Relaxed point defects in La2Mg3Ag9 (C222)

Each is one defect in a periodic cell, named by the atoms that it adds and removes. Nearby atoms may have rearranged, and its site needn't be the most stable one. Unless it was free, the lattice is the bulk crystal's, which may come from another functional.

One Ag vacancy (Ag35La8Mg12), relaxed in r2SCAN:
55
Lattice="-11.1092 0 0 5.5546 10.172 0 -5.5546 0 -10.1928" pbc="T T T"
Mg -13.886 0.019 -10.175
Mg -5.557 0.018 -10.183
Mg -13.885 5.068 -10.183
Mg -5.555 5.067 -10.175
Ag -9.721 2.543 -9.696
Ag -4.166 2.543 -9.617
Ag -6.943 7.629 -9.62
Ag -1.389 7.629 -9.627
Ag -9.721 0.57 -7.678
Ag -9.72 4.516 -7.678
Ag -1.386 5.652 -7.652
Ag -1.392 9.606 -7.652
La -12.51 2.548 -7.615
La -6.931 2.538 -7.615
Ag -6.942 5.646 -7.649
La -4.164 7.592 -7.608
La -9.723 7.666 -7.608
Ag -6.945 9.612 -7.649
Ag -4.168 0.655 -7.54
Ag -4.164 4.431 -7.54
Ag -9.721 2.543 -5.703
Ag -6.943 7.629 -5.686
Ag -1.389 7.629 -5.684
Ag -11.105 0 -5.104
Ag -5.555 0.019 -5.091
Mg -11.107 5.09 -5.106
Ag -8.336 5.086 -5.104
Mg -5.559 5.091 -5.1
Ag -2.777 5.067 -5.091
Mg -8.328 10.167 -5.1
Mg -2.78 10.168 -5.106
Ag -6.995 2.54 -4.511
Ag -1.337 2.546 -4.511
Ag -4.163 7.636 -4.503
Ag 1.386 7.622 -4.503
La -4.166 2.543 -2.733
Ag -1.401 0.575 -2.555
La -9.721 2.543 -2.565
Ag -6.931 4.511 -2.555
La -6.943 7.629 -2.567
La -1.389 7.629 -2.561
Ag -6.937 0.572 -2.548
Ag -1.395 4.514 -2.548
Ag -4.166 5.657 -2.547
Ag 1.387 5.651 -2.533
Ag -4.165 9.607 -2.533
Ag 1.389 9.601 -2.547
Ag -6.93 2.544 -0.566
Ag -1.402 2.542 -0.566
Ag -4.165 7.637 -0.552
Ag 1.388 7.621 -0.552
Mg -5.554 0 -0.012
Mg -5.553 5.088 -0.017
Mg -2.778 5.086 -0.012
Mg 2.776 10.17 -0.017

One La vacancy (Ag36La7Mg12), relaxed in r2SCAN:
55
Lattice="-11.1092 0 0 5.5546 10.172 0 -5.5546 0 -10.1928" pbc="T T T"
Mg -11.115 -0.001 -10.191
Mg -8.326 5.087 -10.191
Mg -2.78 5.092 -10.189
Mg -11.106 10.166 -10.189
Ag -9.721 2.543 -9.795
Ag -4.166 2.543 -9.645
Ag -6.943 7.629 -9.632
Ag -1.389 7.629 -9.637
Ag -9.719 0.6 -7.703
Ag -9.722 4.486 -7.703
Ag -1.386 5.657 -7.658
Ag -1.391 9.601 -7.658
Ag -4.161 0.624 -7.6
La -12.5 2.541 -7.611
La -6.941 2.545 -7.611
Ag -4.171 4.462 -7.6
Ag -6.941 5.656 -7.65
La -9.718 7.639 -7.616
La -4.169 7.619 -7.616
Ag -6.945 9.602 -7.65
Ag -9.721 2.543 -5.69
Ag -6.943 7.629 -5.68
Ag -1.389 7.629 -5.684
Ag -4.166 2.543 -5.465
Mg -13.879 0.004 -5.092
Ag -11.106 0 -5.101
Mg -11.1 5.095 -5.106
Ag -8.335 5.086 -5.101
Mg -5.562 5.082 -5.092
Ag -2.766 5.095 -5.111
Mg -2.786 10.163 -5.106
Ag -0.011 10.163 -5.111
Ag -6.923 2.534 -4.499
Ag -1.409 2.552 -4.499
Ag -4.17 7.576 -4.472
Ag 1.392 7.682 -4.472
La -9.721 2.543 -2.584
La -6.943 7.629 -2.579
La -1.389 7.629 -2.575
Ag -6.921 0.575 -2.541
Ag -1.402 0.578 -2.536
Ag -6.93 4.508 -2.536
Ag -1.411 4.511 -2.541
Ag -4.163 5.464 -2.548
Ag 1.388 5.656 -2.545
Ag -4.165 9.602 -2.545
Ag 1.385 9.794 -2.548
Ag -6.927 2.542 -0.557
Ag -1.405 2.544 -0.557
Ag -4.166 7.577 -0.602
Ag 1.388 7.681 -0.602
Mg -2.772 0 -0.006
Mg -5.559 5.086 -0.006
Mg 0.001 5.093 -0.001
Mg -2.778 10.165 -0.001
